Relaxed structures from a DFT study of an adlayer of EtCp on Ru(10-15)

They can include metastable forms and reference structures, such as a clean host or a free molecule. Learned potentials proposed many of the starting structures, and made any amorphous part.

A slab (C14H18Ru80), relaxed in rev-vdW-DF2 with the first 40 atoms held:
112
Lattice="12.5651 0 0 -1.1695 10.7792 0 0 0 27.5" pbc="T T F"
Ru 6.883 0.747 6
Ru 6.591 3.442 6
Ru 6.299 6.136 6
Ru 6.006 8.831 6
Ru 0.308 0.034 6.134
Ru 0.016 2.728 6.134
Ru -0.276 5.423 6.134
Ru -0.569 8.118 6.134
Ru 4.544 1.856 6.803
Ru 4.252 4.551 6.803
Ru 3.96 7.246 6.803
Ru 3.667 9.941 6.803
Ru 10.535 1.143 6.937
Ru 10.242 3.838 6.937
Ru 9.95 6.533 6.937
Ru 9.657 9.227 6.937
Ru 2.498 0.271 7.607
Ru 2.205 2.966 7.607
Ru 1.913 5.661 7.607
Ru 1.621 8.355 7.607
Ru 8.196 2.252 7.741
Ru 7.903 4.947 7.741
Ru 7.611 7.642 7.741
Ru 7.318 10.337 7.741
Ru 0.159 1.381 8.41
Ru -0.134 4.075 8.41
Ru -0.426 6.77 8.41
Ru -0.718 9.465 8.41
Ru 6.149 0.667 8.544
Ru 5.857 3.362 8.544
Ru 5.564 6.057 8.544
Ru 5.272 8.752 8.544
Ru 10.385 2.49 9.214
Ru 10.092 5.185 9.214
Ru 9.8 7.88 9.214
Ru 9.508 10.574 9.214
Ru 3.81 1.777 9.348
Ru 3.518 4.471 9.348
Ru 3.225 7.166 9.348
Ru 2.933 9.861 9.348
Ru 8.349 0.907 10.009
Ru 8.058 3.599 10.009
Ru 7.763 6.296 10.015
Ru 7.466 8.989 10.022
Ru 1.765 0.194 10.111
Ru 1.481 2.89 10.123
Ru 1.171 5.58 10.113
Ru 0.886 8.271 10.117
Ru 6.007 2.016 10.79
Ru 5.712 4.711 10.79
Ru 5.415 7.399 10.782
Ru 5.124 10.103 10.782
Ru 11.97 1.298 10.929
Ru 11.089 9.384 10.933
Ru 11.675 4.003 10.962
Ru 11.386 6.679 10.957
Ru 3.921 0.424 11.634
Ru 3.329 5.817 11.646
Ru 3.021 8.516 11.601
Ru 9.621 2.397 11.733
Ru 3.645 3.117 11.655
Ru 9.334 5.101 11.709
Ru 9.047 7.801 11.714
Ru 8.755 10.494 11.731
Ru 1.57 1.547 12.325
Ru 1.314 4.207 12.316
Ru 1.016 6.952 12.315
Ru 0.687 9.605 12.321
Ru 7.562 0.85 12.457
Ru 7.261 3.513 12.472
Ru 6.978 6.185 12.457
Ru 6.707 8.908 12.558
Ru 11.891 2.587 13.097
Ru 11.304 8.105 13.096
Ru 11.019 10.739 13.069
Ru 5.316 1.962 13.219
Ru 5.031 4.615 13.218
Ru 4.67 7.31 13.237
Ru 4.377 10.031 13.237
Ru 11.635 5.35 13.25
H 9.153 4.832 14.805
C 6.937 8.216 14.754
C 6.772 9.633 14.762
C 10.205 5.075 14.946
H 7.899 7.713 14.852
H 7.592 10.345 14.856
H 2.05 4.709 15.019
C 11.274 4.124 15.121
C 10.759 6.394 15.096
C 5.655 7.59 15.122
C 5.379 9.938 15.132
H 10.185 7.324 15.18
H 11.141 3.041 15.283
C -0.066 4.856 15.334
C -0.396 6.25 15.317
C 4.688 8.665 15.301
H 1.276 3.204 15.509
H 0.303 7.063 15.506
H 6.286 0.053 15.705
C 1.277 4.291 15.692
H 5.611 6.656 15.69
H 2.898 7.566 15.724
H 2.696 9.317 15.772
C 3.386 8.502 16.046
C 1.657 4.59 17.149
H 1.715 5.674 17.332
H 2.639 4.155 17.384
C 3.602 8.481 17.567
H 0.918 4.17 17.848
H 4.256 7.647 17.861
H 4.073 9.414 17.909
H 2.645 8.369 18.096

A slab (C21H27Ru80), relaxed in rev-vdW-DF2 with the first 40 atoms held:
128
Lattice="12.5651 0 0 -1.1695 10.7792 0 0 0 27.5" pbc="T T F"
Ru 6.883 0.747 6
Ru 6.591 3.442 6
Ru 6.299 6.136 6
Ru 6.006 8.831 6
Ru 0.308 0.034 6.134
Ru 0.016 2.728 6.134
Ru -0.276 5.423 6.134
Ru -0.569 8.118 6.134
Ru 4.544 1.856 6.803
Ru 4.252 4.551 6.803
Ru 3.96 7.246 6.803
Ru 3.667 9.941 6.803
Ru 10.535 1.143 6.937
Ru 10.242 3.838 6.937
Ru 9.95 6.533 6.937
Ru 9.657 9.227 6.937
Ru 2.498 0.271 7.607
Ru 2.205 2.966 7.607
Ru 1.913 5.661 7.607
Ru 1.621 8.355 7.607
Ru 8.196 2.252 7.741
Ru 7.903 4.947 7.741
Ru 7.611 7.642 7.741
Ru 7.318 10.337 7.741
Ru 0.159 1.381 8.41
Ru -0.134 4.075 8.41
Ru -0.426 6.77 8.41
Ru -0.718 9.465 8.41
Ru 6.149 0.667 8.544
Ru 5.857 3.362 8.544
Ru 5.564 6.057 8.544
Ru 5.272 8.752 8.544
Ru 10.385 2.49 9.214
Ru 10.092 5.185 9.214
Ru 9.8 7.88 9.214
Ru 9.508 10.574 9.214
Ru 3.81 1.777 9.348
Ru 3.518 4.471 9.348
Ru 3.225 7.166 9.348
Ru 2.933 9.861 9.348
Ru 8.347 0.906 10.001
Ru 8.055 3.599 10.014
Ru 7.757 6.293 10.009
Ru 7.468 8.991 10.008
Ru 1.772 0.195 10.123
Ru 1.48 2.875 10.124
Ru 1.184 5.588 10.127
Ru 0.892 8.268 10.124
Ru 6.011 2.013 10.782
Ru 5.71 4.711 10.773
Ru 5.42 7.405 10.765
Ru 5.127 10.102 10.787
Ru 11.698 3.997 10.932
Ru 11.105 9.385 10.935
Ru 11.972 1.305 10.964
Ru 11.384 6.692 10.968
Ru 3.935 0.424 11.649
Ru 3.341 5.809 11.616
Ru 3.05 8.505 11.639
Ru 9.631 2.402 11.716
Ru 3.64 3.128 11.652
Ru 9.336 5.104 11.704
Ru 9.045 7.793 11.699
Ru 8.738 10.5 11.71
Ru 1.584 1.516 12.332
Ru 1.343 4.233 12.3
Ru 1 6.924 12.335
Ru 0.743 9.613 12.305
Ru 7.563 0.814 12.462
Ru 7.268 3.494 12.458
Ru 6.955 6.214 12.511
Ru 6.667 8.928 12.457
Ru 11.6 5.298 13.132
Ru 11.034 10.696 13.126
Ru 5.306 1.907 13.219
Ru 11.889 2.671 13.156
Ru 11.312 8.055 13.173
Ru 4.436 10.058 13.217
Ru 4.987 4.606 13.301
Ru 4.665 7.349 13.275
H 7.915 3.448 14.727
C 7.093 6.251 14.715
H 2.344 4.351 14.896
H 8.159 6.394 14.916
H 8.722 8.616 14.861
C 10.725 3.137 15.024
C 10.727 4.605 15.021
C 6.128 7.322 15.023
C 9.765 8.906 14.962
H 2.033 9.975 15.015
H 2.339 1.852 15.105
H 9.826 2.528 15.103
C 6.438 4.979 15.089
C 10.216 10.277 15.063
H 9.83 5.192 15.215
H 1.249 7.567 15.212
C -0.913 10.215 15.223
H 10.718 0.318 15.329
C -0.475 5.026 15.26
C 10.841 8.023 15.285
H 6.422 8.343 15.271
C -0.516 8.806 15.317
H 5.776 2.199 15.385
C 12.05 2.699 15.366
C 0.335 3.837 15.398
C 5.086 5.27 15.44
C 4.888 6.719 15.401
H 0.902 0.226 15.593
C 7.259 3.805 15.557
H 12.326 1.723 15.743
C 1.792 3.859 15.726
H -0.139 5.98 15.655
H 10.712 7.018 15.673
H 4.07 7.225 15.917
C 0.826 8.36 15.857
C 2.404 2.493 16.003
H 4.431 4.597 15.993
C 1.856 9.481 15.988
C 6.488 2.628 16.13
H 3.47 2.576 16.258
H 7.963 4.178 16.328
H 2.821 9.082 16.334
H 7.166 1.813 16.421
H 1.93 4.533 16.596
H 1.538 10.249 16.708
H 1.898 1.986 16.84
H 0.664 7.898 16.851
H 5.89 2.921 17.007

A slab (C21H27Ru80), relaxed in rev-vdW-DF2 with the first 40 atoms held:
128
Lattice="12.5651 0 0 -1.1695 10.7792 0 0 0 27.5" pbc="T T F"
Ru 6.883 0.747 6
Ru 6.591 3.442 6
Ru 6.299 6.136 6
Ru 6.006 8.831 6
Ru 0.308 0.034 6.134
Ru 0.016 2.728 6.134
Ru -0.276 5.423 6.134
Ru -0.569 8.118 6.134
Ru 4.544 1.856 6.803
Ru 4.252 4.551 6.803
Ru 3.96 7.246 6.803
Ru 3.667 9.941 6.803
Ru 10.535 1.143 6.937
Ru 10.242 3.838 6.937
Ru 9.95 6.533 6.937
Ru 9.657 9.227 6.937
Ru 2.498 0.271 7.607
Ru 2.205 2.966 7.607
Ru 1.913 5.661 7.607
Ru 1.621 8.355 7.607
Ru 8.196 2.252 7.741
Ru 7.903 4.947 7.741
Ru 7.611 7.642 7.741
Ru 7.318 10.337 7.741
Ru 0.159 1.381 8.41
Ru -0.134 4.075 8.41
Ru -0.426 6.77 8.41
Ru -0.718 9.465 8.41
Ru 6.149 0.667 8.544
Ru 5.857 3.362 8.544
Ru 5.564 6.057 8.544
Ru 5.272 8.752 8.544
Ru 10.385 2.49 9.214
Ru 10.092 5.185 9.214
Ru 9.8 7.88 9.214
Ru 9.508 10.574 9.214
Ru 3.81 1.777 9.348
Ru 3.518 4.471 9.348
Ru 3.225 7.166 9.348
Ru 2.933 9.861 9.348
Ru 8.347 0.907 10.005
Ru 8.053 3.601 10.016
Ru 7.758 6.295 10.004
Ru 7.469 8.991 9.999
Ru 1.768 0.195 10.125
Ru 1.471 2.878 10.124
Ru 1.182 5.59 10.123
Ru 0.897 8.272 10.127
Ru 6.003 2.013 10.789
Ru 5.706 4.72 10.771
Ru 5.431 7.411 10.789
Ru 5.132 10.101 10.791
Ru 11.698 3.993 10.932
Ru 11.101 9.384 10.944
Ru 11.97 1.298 10.956
Ru 11.388 6.682 10.958
Ru 3.931 0.434 11.641
Ru 3.608 3.106 11.6
Ru 3.34 5.818 11.633
Ru 9.637 2.399 11.705
Ru 9.352 5.113 11.704
Ru 9.04 7.785 11.708
Ru 3.067 8.51 11.656
Ru 8.745 10.501 11.71
Ru 1.581 1.516 12.325
Ru 1.339 4.242 12.3
Ru 1 6.936 12.328
Ru 0.74 9.623 12.308
Ru 7.569 0.798 12.454
Ru 7.288 3.531 12.539
Ru 6.989 6.237 12.451
Ru 6.688 8.909 12.474
Ru 11.905 2.684 13.135
Ru 11.304 8.062 13.14
Ru 4.942 4.646 13.225
Ru 11.611 5.319 13.152
Ru 4.726 7.354 13.222
Ru 4.448 10.014 13.221
Ru 11.018 10.713 13.155
Ru 5.281 1.936 13.261
H 7.867 8.796 14.546
C 7.562 3.068 14.707
C 7.258 4.468 14.698
H 8.563 2.663 14.818
H 8.003 5.265 14.758
C 6.343 2.337 15.105
C 11.081 3.116 15.116
H 2.63 3.924 15.052
C 10.808 4.559 15.119
C 5.867 4.679 15.134
C -0.519 8.7 15.127
C -0.625 10.171 15.132
H 8.866 0.408 15.175
C -0.055 2.95 15.247
C 5.307 3.335 15.291
C 0.535 4.26 15.305
H 9.829 4.979 15.34
C -0.504 5.237 15.313
C 10.705 8.179 15.259
C 9.794 9.286 15.313
C 10.547 10.504 15.3
H 1.385 0.035 15.392
H 10.34 2.369 15.397
H 2.193 5.596 15.419
H 0.402 8.186 15.405
H 5.804 6.799 15.459
C 8.328 9.147 15.511
H 0.473 2.057 15.576
H 10.414 7.184 15.59
H 11.323 0.668 15.665
H 6.384 1.411 15.682
C 1.954 4.546 15.663
H -0.346 6.244 15.687
H 4.391 3.134 15.845
C 5.501 5.868 15.993
C 7.609 10.412 15.956
H 4.408 5.925 16.112
H 6.536 10.209 16.094
H 8.143 8.314 16.214
H 9.185 0.029 16.9
C 2.181 4.274 17.162
H 7.273 5.83 17.274
H 2.001 3.215 17.403
C 6.177 5.842 17.372
H 3.212 4.52 17.457
H 1.498 4.879 17.777
H 5.883 4.942 17.935
H 5.897 6.725 17.965

A slab (C21H27Ru80), relaxed in rev-vdW-DF2 with the first 40 atoms held:
128
Lattice="12.5651 0 0 -1.1695 10.7792 0 0 0 27.5" pbc="T T F"
Ru 6.883 0.747 6
Ru 6.591 3.442 6
Ru 6.299 6.136 6
Ru 6.006 8.831 6
Ru 0.308 0.034 6.134
Ru 0.016 2.728 6.134
Ru -0.276 5.423 6.134
Ru -0.569 8.118 6.134
Ru 4.544 1.856 6.803
Ru 4.252 4.551 6.803
Ru 3.96 7.246 6.803
Ru 3.667 9.941 6.803
Ru 10.535 1.143 6.937
Ru 10.242 3.838 6.937
Ru 9.95 6.533 6.937
Ru 9.657 9.227 6.937
Ru 2.498 0.271 7.607
Ru 2.205 2.966 7.607
Ru 1.913 5.661 7.607
Ru 1.621 8.355 7.607
Ru 8.196 2.252 7.741
Ru 7.903 4.947 7.741
Ru 7.611 7.642 7.741
Ru 7.318 10.337 7.741
Ru 0.159 1.381 8.41
Ru -0.134 4.075 8.41
Ru -0.426 6.77 8.41
Ru -0.718 9.465 8.41
Ru 6.149 0.667 8.544
Ru 5.857 3.362 8.544
Ru 5.564 6.057 8.544
Ru 5.272 8.752 8.544
Ru 10.385 2.49 9.214
Ru 10.092 5.185 9.214
Ru 9.8 7.88 9.214
Ru 9.508 10.574 9.214
Ru 3.81 1.777 9.348
Ru 3.518 4.471 9.348
Ru 3.225 7.166 9.348
Ru 2.933 9.861 9.348
Ru 8.347 0.906 10.004
Ru 8.053 3.601 10.018
Ru 7.76 6.293 10.004
Ru 7.471 8.99 9.999
Ru 1.767 0.195 10.123
Ru 1.471 2.879 10.124
Ru 1.184 5.59 10.124
Ru 0.898 8.272 10.127
Ru 6.003 2.011 10.784
Ru 5.707 4.717 10.776
Ru 5.43 7.408 10.79
Ru 5.132 10.1 10.791
Ru 11.698 3.995 10.932
Ru 11.102 9.384 10.942
Ru 11.971 1.298 10.957
Ru 11.388 6.683 10.959
Ru 3.929 0.431 11.637
Ru 3.61 3.111 11.598
Ru 3.343 5.816 11.634
Ru 9.637 2.399 11.705
Ru 9.351 5.112 11.708
Ru 9.04 7.783 11.707
Ru 3.067 8.509 11.655
Ru 8.748 10.501 11.708
Ru 1.584 1.52 12.325
Ru 1.339 4.242 12.301
Ru 1 6.939 12.328
Ru 0.742 9.625 12.307
Ru 7.569 0.797 12.452
Ru 7.292 3.519 12.547
Ru 6.984 6.235 12.453
Ru 6.685 8.905 12.474
Ru 11.906 2.69 13.133
Ru 11.308 8.07 13.139
Ru 4.955 4.636 13.235
Ru 11.614 5.324 13.153
Ru 4.733 7.349 13.22
Ru 4.447 10.006 13.219
Ru 11.026 10.722 13.157
Ru 5.27 1.919 13.252
C 7.563 2.932 14.711
C 7.285 4.336 14.716
H 7.879 8.66 14.665
H 8.555 2.498 14.805
H 8.039 5.121 14.795
H 2.647 3.968 15.049
C 6.332 2.22 15.102
C 11.096 3.143 15.117
C 5.891 4.569 15.141
C 10.817 4.585 15.126
C -0.526 8.711 15.133
C -0.583 10.184 15.142
C -0.037 2.985 15.234
C 10.678 8.23 15.23
C 9.807 9.376 15.248
H 7.904 10.334 15.229
C 5.308 3.23 15.28
C 0.547 4.3 15.293
C -0.499 5.27 15.315
C 10.603 10.562 15.297
H 1.449 0.023 15.39
H 10.359 2.397 15.408
H 9.839 5.002 15.355
H 2.205 5.639 15.413
H 0.374 8.17 15.425
C 8.33 9.336 15.428
H 0.5 2.098 15.565
H 5.989 6.649 15.63
H 10.35 7.244 15.553
H 11.391 0.729 15.667
H 6.356 1.283 15.664
C 1.965 4.59 15.655
H -0.351 6.278 15.689
H 4.387 3.043 15.833
C 5.568 5.721 16.067
H 4.479 5.875 16.119
C 7.916 8.847 16.823
H 6.819 8.827 16.904
H 8.29 7.831 17.018
C 2.183 4.317 17.156
H 2 3.259 17.396
H 3.212 4.562 17.456
H 7.227 5.391 17.452
C 6.133 5.512 17.48
H 8.31 9.507 17.61
H 1.497 4.924 17.766
H 5.711 4.607 17.943
H 5.903 6.37 18.13

A slab (C21H27Ru80), relaxed in rev-vdW-DF2 with the first 40 atoms held:
128
Lattice="12.5651 0 0 -1.1695 10.7792 0 0 0 27.5" pbc="T T F"
Ru 6.883 0.747 6
Ru 6.591 3.442 6
Ru 6.299 6.136 6
Ru 6.006 8.831 6
Ru 0.308 0.034 6.134
Ru 0.016 2.728 6.134
Ru -0.276 5.423 6.134
Ru -0.569 8.118 6.134
Ru 4.544 1.856 6.803
Ru 4.252 4.551 6.803
Ru 3.96 7.246 6.803
Ru 3.667 9.941 6.803
Ru 10.535 1.143 6.937
Ru 10.242 3.838 6.937
Ru 9.95 6.533 6.937
Ru 9.657 9.227 6.937
Ru 2.498 0.271 7.607
Ru 2.205 2.966 7.607
Ru 1.913 5.661 7.607
Ru 1.621 8.355 7.607
Ru 8.196 2.252 7.741
Ru 7.903 4.947 7.741
Ru 7.611 7.642 7.741
Ru 7.318 10.337 7.741
Ru 0.159 1.381 8.41
Ru -0.134 4.075 8.41
Ru -0.426 6.77 8.41
Ru -0.718 9.465 8.41
Ru 6.149 0.667 8.544
Ru 5.857 3.362 8.544
Ru 5.564 6.057 8.544
Ru 5.272 8.752 8.544
Ru 10.385 2.49 9.214
Ru 10.092 5.185 9.214
Ru 9.8 7.88 9.214
Ru 9.508 10.574 9.214
Ru 3.81 1.777 9.348
Ru 3.518 4.471 9.348
Ru 3.225 7.166 9.348
Ru 2.933 9.861 9.348
Ru 8.344 0.904 10.002
Ru 8.052 3.6 9.999
Ru 7.757 6.297 10.001
Ru 7.469 8.991 10.015
Ru 1.768 0.196 10.118
Ru 1.484 2.888 10.13
Ru 1.185 5.58 10.127
Ru 0.886 8.272 10.116
Ru 6.012 2.018 10.786
Ru 5.717 4.71 10.787
Ru 5.417 7.402 10.782
Ru 5.122 10.104 10.781
Ru 11.702 3.993 10.922
Ru 11.382 6.674 10.942
Ru 11.097 9.389 10.921
Ru 11.962 1.308 10.951
Ru 3.935 0.419 11.638
Ru 3.341 5.82 11.642
Ru 3.027 8.511 11.6
Ru 9.628 2.404 11.711
Ru 3.645 3.124 11.663
Ru 9.329 5.104 11.711
Ru 9.043 7.798 11.715
Ru 8.753 10.492 11.716
Ru 1.58 1.561 12.321
Ru 1.335 4.237 12.308
Ru 0.989 6.894 12.32
Ru 0.715 9.627 12.347
Ru 7.568 0.855 12.453
Ru 7.268 3.518 12.469
Ru 6.988 6.182 12.451
Ru 6.721 8.905 12.554
Ru 11.857 2.691 13.139
Ru 11.546 5.313 13.134
Ru 11.314 8.053 13.107
Ru 11.033 10.717 13.138
Ru 5.323 1.958 13.213
Ru 5.043 4.62 13.22
Ru 4.682 7.313 13.244
Ru 4.407 10.038 13.248
C 0.805 9.625 14.545
C 6.972 8.243 14.731
C 6.78 9.66 14.72
H 7.944 7.758 14.834
C 0.172 8.325 14.824
H 1.86 9.788 14.788
H 7.591 10.382 14.82
C 10.425 4.592 14.944
C -0.206 10.645 14.905
H 9.858 2.417 15.038
C 10.665 3.146 14.958
H 9.429 5.034 14.974
H 0.762 7.429 15.032
H 2.51 2.777 15.129
C 5.696 7.605 15.107
C 5.395 9.979 15.142
H 1.274 0.862 15.217
H 1.956 5.224 15.199
C 11.383 8.55 15.249
C 12.044 2.945 15.337
C 11.65 5.235 15.338
C 4.725 8.68 15.264
C 11.141 9.991 15.311
H 4.379 1.035 15.484
C 0.092 4.231 15.491
H 6.877 1.233 15.718
H -0.094 2.035 15.742
H 5.661 6.679 15.686
H 10.802 0.68 15.847
H 11.754 6.23 15.752
H 10.744 7.854 15.796
H 3.784 8.548 15.802
C 1.496 4.524 15.924
C 6.35 0.344 16.114
C 2.402 3.311 16.088
H 9.225 9.786 16.208
C 10.053 10.514 16.215
C 4.896 0.705 16.406
H 3.41 3.622 16.399
H 2.019 2.609 16.845
H 3.161 10.628 16.809
H 1.439 5.087 16.876
H 6.856 0.081 17.065
H 4.835 1.523 17.137
H -0.039 0.67 17.706
C 10.553 10.698 17.657
H 10.953 9.755 18.056
H 10.906 0.253 18.314

A slab (C28H36Ru80), relaxed in rev-vdW-DF2 with the first 40 atoms held:
144
Lattice="12.5651 0 0 -1.1695 10.7792 0 0 0 27.5" pbc="T T F"
Ru 6.883 0.747 6
Ru 6.591 3.442 6
Ru 6.299 6.136 6
Ru 6.006 8.831 6
Ru 0.308 0.034 6.134
Ru 0.016 2.728 6.134
Ru -0.276 5.423 6.134
Ru -0.569 8.118 6.134
Ru 4.544 1.856 6.803
Ru 4.252 4.551 6.803
Ru 3.96 7.246 6.803
Ru 3.667 9.941 6.803
Ru 10.535 1.143 6.937
Ru 10.242 3.838 6.937
Ru 9.95 6.533 6.937
Ru 9.657 9.227 6.937
Ru 2.498 0.271 7.607
Ru 2.205 2.966 7.607
Ru 1.913 5.661 7.607
Ru 1.621 8.355 7.607
Ru 8.196 2.252 7.741
Ru 7.903 4.947 7.741
Ru 7.611 7.642 7.741
Ru 7.318 10.337 7.741
Ru 0.159 1.381 8.41
Ru -0.134 4.075 8.41
Ru -0.426 6.77 8.41
Ru -0.718 9.465 8.41
Ru 6.149 0.667 8.544
Ru 5.857 3.362 8.544
Ru 5.564 6.057 8.544
Ru 5.272 8.752 8.544
Ru 10.385 2.49 9.214
Ru 10.092 5.185 9.214
Ru 9.8 7.88 9.214
Ru 9.508 10.574 9.214
Ru 3.81 1.777 9.348
Ru 3.518 4.471 9.348
Ru 3.225 7.166 9.348
Ru 2.933 9.861 9.348
Ru 8.344 0.906 10.013
Ru 8.053 3.6 10.008
Ru 7.762 6.291 10.018
Ru 7.474 8.99 10.005
Ru 1.764 0.202 10.125
Ru 1.475 2.879 10.129
Ru 1.188 5.59 10.13
Ru 0.895 8.274 10.129
Ru 5.997 1.997 10.758
Ru 5.7 4.716 10.798
Ru 5.419 7.402 10.775
Ru 5.126 10.096 10.774
Ru 11.695 4.004 10.936
Ru 11.099 9.385 10.948
Ru 11.973 1.312 10.958
Ru 11.386 6.694 10.962
Ru 3.925 0.413 11.624
Ru 3.605 3.138 11.617
Ru 3.355 5.808 11.647
Ru 3.055 8.51 11.6
Ru 9.652 2.409 11.695
Ru 9.347 5.108 11.697
Ru 9.036 7.783 11.713
Ru 8.742 10.505 11.702
Ru 1.57 1.525 12.335
Ru 1.335 4.228 12.307
Ru 0.98 6.947 12.332
Ru 0.734 9.63 12.304
Ru 6.712 8.908 12.447
Ru 7.555 0.784 12.471
Ru 7.297 3.495 12.5
Ru 6.952 6.246 12.473
Ru 11.626 5.332 13.142
Ru 10.987 10.724 13.142
Ru 5.24 1.908 13.199
Ru 11.895 2.694 13.164
Ru 11.302 8.083 13.177
Ru 5.061 4.635 13.316
Ru 4.712 7.341 13.296
Ru 4.395 9.99 13.286
H 8.437 1.79 14.641
C 7.562 2.449 14.597
C 7.618 3.884 14.607
H 8.535 4.45 14.732
H 1.781 7.976 14.76
H 7.524 9.677 14.891
C 6.233 2.03 15.048
H 2.565 4.63 14.966
C 2.814 8.236 14.986
H 1.5 10.682 14.98
C 10.908 3.313 15.124
C 6.321 4.409 15.111
C 10.911 4.779 15.124
H 7.882 7.957 15.127
C 5.44 3.242 15.211
C -0.681 8.862 15.222
C 9.593 9.209 15.184
C 3.303 9.59 15.161
C -0.933 10.314 15.199
C 10.204 10.5 15.19
H 10.02 2.722 15.334
C -0.307 2.875 15.338
C 0.539 4.024 15.33
C -0.281 5.206 15.259
C 3.829 7.293 15.299
C 10.607 8.204 15.261
H 4.027 0.901 15.404
H 10.04 5.372 15.402
C 5.053 8.034 15.41
C 4.731 9.467 15.382
H 10.828 0.624 15.456
H 2.37 2.959 15.482
C 8.157 8.969 15.463
H 0.949 0.259 15.581
H 0.064 6.188 15.583
H 3.654 6.253 15.56
H 10.411 7.202 15.634
H 0.233 8.439 15.633
C 2.399 10.703 15.614
H 6.097 1.162 15.689
H 0.015 1.914 15.724
C 1.995 3.981 15.657
H 4.548 3.253 15.838
H 5.962 7.653 15.845
H 5.344 10.187 15.926
H 7.101 6.17 16.046
C 6.433 5.332 16.307
H 5.458 5.754 16.584
C 7.915 9.139 16.979
C 2.24 4.406 17.117
C 2.044 10.609 17.105
H 6.864 8.961 17.246
H 8.016 4.184 17.301
H 1.903 5.439 17.292
H 1.537 9.66 17.34
H 8.181 10.157 17.303
H 2.548 0.654 17.408
H 3.31 4.354 17.37
C 7.021 4.6 17.525
H 8.538 8.434 17.551
H 2.953 10.664 17.724
H 1.693 3.75 17.811
H 6.373 3.768 17.839
H 7.126 5.29 18.377

A slab (C28H36Ru80), relaxed in rev-vdW-DF2 with the first 40 atoms held:
144
Lattice="12.5651 0 0 -1.1695 10.7792 0 0 0 27.5" pbc="T T F"
Ru 6.883 0.747 6
Ru 6.591 3.442 6
Ru 6.299 6.136 6
Ru 6.006 8.831 6
Ru 0.308 0.034 6.134
Ru 0.016 2.728 6.134
Ru -0.276 5.423 6.134
Ru -0.569 8.118 6.134
Ru 4.544 1.856 6.803
Ru 4.252 4.551 6.803
Ru 3.96 7.246 6.803
Ru 3.667 9.941 6.803
Ru 10.535 1.143 6.937
Ru 10.242 3.838 6.937
Ru 9.95 6.533 6.937
Ru 9.657 9.227 6.937
Ru 2.498 0.271 7.607
Ru 2.205 2.966 7.607
Ru 1.913 5.661 7.607
Ru 1.621 8.355 7.607
Ru 8.196 2.252 7.741
Ru 7.903 4.947 7.741
Ru 7.611 7.642 7.741
Ru 7.318 10.337 7.741
Ru 0.159 1.381 8.41
Ru -0.134 4.075 8.41
Ru -0.426 6.77 8.41
Ru -0.718 9.465 8.41
Ru 6.149 0.667 8.544
Ru 5.857 3.362 8.544
Ru 5.564 6.057 8.544
Ru 5.272 8.752 8.544
Ru 10.385 2.49 9.214
Ru 10.092 5.185 9.214
Ru 9.8 7.88 9.214
Ru 9.508 10.574 9.214
Ru 3.81 1.777 9.348
Ru 3.518 4.471 9.348
Ru 3.225 7.166 9.348
Ru 2.933 9.861 9.348
Ru 8.347 0.905 10.015
Ru 8.05 3.602 10.013
Ru 7.757 6.293 10.009
Ru 7.468 8.989 10.013
Ru 1.774 0.194 10.13
Ru 1.481 2.881 10.129
Ru 1.183 5.584 10.13
Ru 0.9 8.267 10.129
Ru 6.009 2.018 10.762
Ru 5.709 4.696 10.752
Ru 5.415 7.412 10.784
Ru 5.122 10.094 10.773
Ru 11.694 3.998 10.926
Ru 11.107 9.387 10.935
Ru 11.969 1.309 10.963
Ru 11.387 6.699 10.963
Ru 3.934 0.425 11.61
Ru 3.635 3.107 11.648
Ru 3.319 5.825 11.627
Ru 9.619 2.406 11.716
Ru 9.344 5.108 11.69
Ru 9.047 7.792 11.694
Ru 3.066 8.516 11.672
Ru 8.739 10.498 11.708
Ru 1.58 1.524 12.331
Ru 1.324 4.229 12.311
Ru 0.995 6.916 12.339
Ru 0.747 9.615 12.308
Ru 7.573 0.822 12.45
Ru 7.26 3.485 12.463
Ru 6.983 6.203 12.496
Ru 6.662 8.933 12.461
Ru 11.583 5.301 13.122
Ru 11.043 10.698 13.12
Ru 11.883 2.667 13.175
Ru 4.923 4.638 13.21
Ru 11.316 8.056 13.184
Ru 5.285 1.931 13.281
Ru 4.726 7.337 13.287
Ru 4.404 10.056 13.316
C 7.314 6.479 14.639
C 6.972 5.085 14.728
H 7.726 4.292 14.786
H 8.337 6.822 14.759
H 8.773 8.605 14.889
H 9.547 2.709 14.968
C 10.512 3.213 14.974
C 10.671 4.669 14.995
C 6.122 7.245 15.05
C 9.818 8.883 14.97
C 10.254 10.26 15.052
H 8.725 0.784 15.162
H 2.274 4.094 15.163
C -0.487 4.932 15.213
C 5.603 4.954 15.198
H 9.841 5.336 15.231
H 1.671 8.84 15.187
C -0.871 10.226 15.183
H 10.74 0.278 15.329
C 6.131 1.741 15.327
C 11.76 2.618 15.349
C 0.183 3.639 15.316
C 10.901 8.015 15.304
C -0.468 8.808 15.269
C 4.339 0.285 15.368
C 6.646 0.383 15.372
C 4.693 1.673 15.38
C 5.072 6.309 15.355
H 7.191 9.869 15.404
H 2.149 10.698 15.419
H 1.901 2.406 15.496
H 6.191 8.23 15.508
C 4.361 10.266 15.493
H 0.922 0.246 15.587
H 4.005 2.479 15.616
H 6.749 2.591 15.611
C 8.073 0.099 15.731
C 1.601 3.437 15.746
H -0.059 5.827 15.658
H 10.807 7.013 15.709
H 1.009 7.305 15.661
H 11.926 1.638 15.777
H 5.268 4.136 15.838
C 0.872 8.387 15.797
H 4.401 9.267 15.921
H 3.442 7.554 15.999
H 3.112 5.833 16.056
C 3.894 6.584 16.249
C 8.327 0.255 17.238
C 1.774 3.688 17.253
C 1.036 8.759 17.279
H 0.91 9.841 17.437
H 9.38 0.043 17.479
H 1.488 4.716 17.523
H 8.097 1.276 17.576
H 2.82 3.536 17.563
C 4.298 6.556 17.731
H 2.032 8.483 17.654
H 1.142 3.001 17.836
H 6.528 10.339 17.815
H 0.281 8.244 17.895
H 4.761 5.592 17.992
H 5.029 7.348 17.955
H 3.425 6.7 18.384
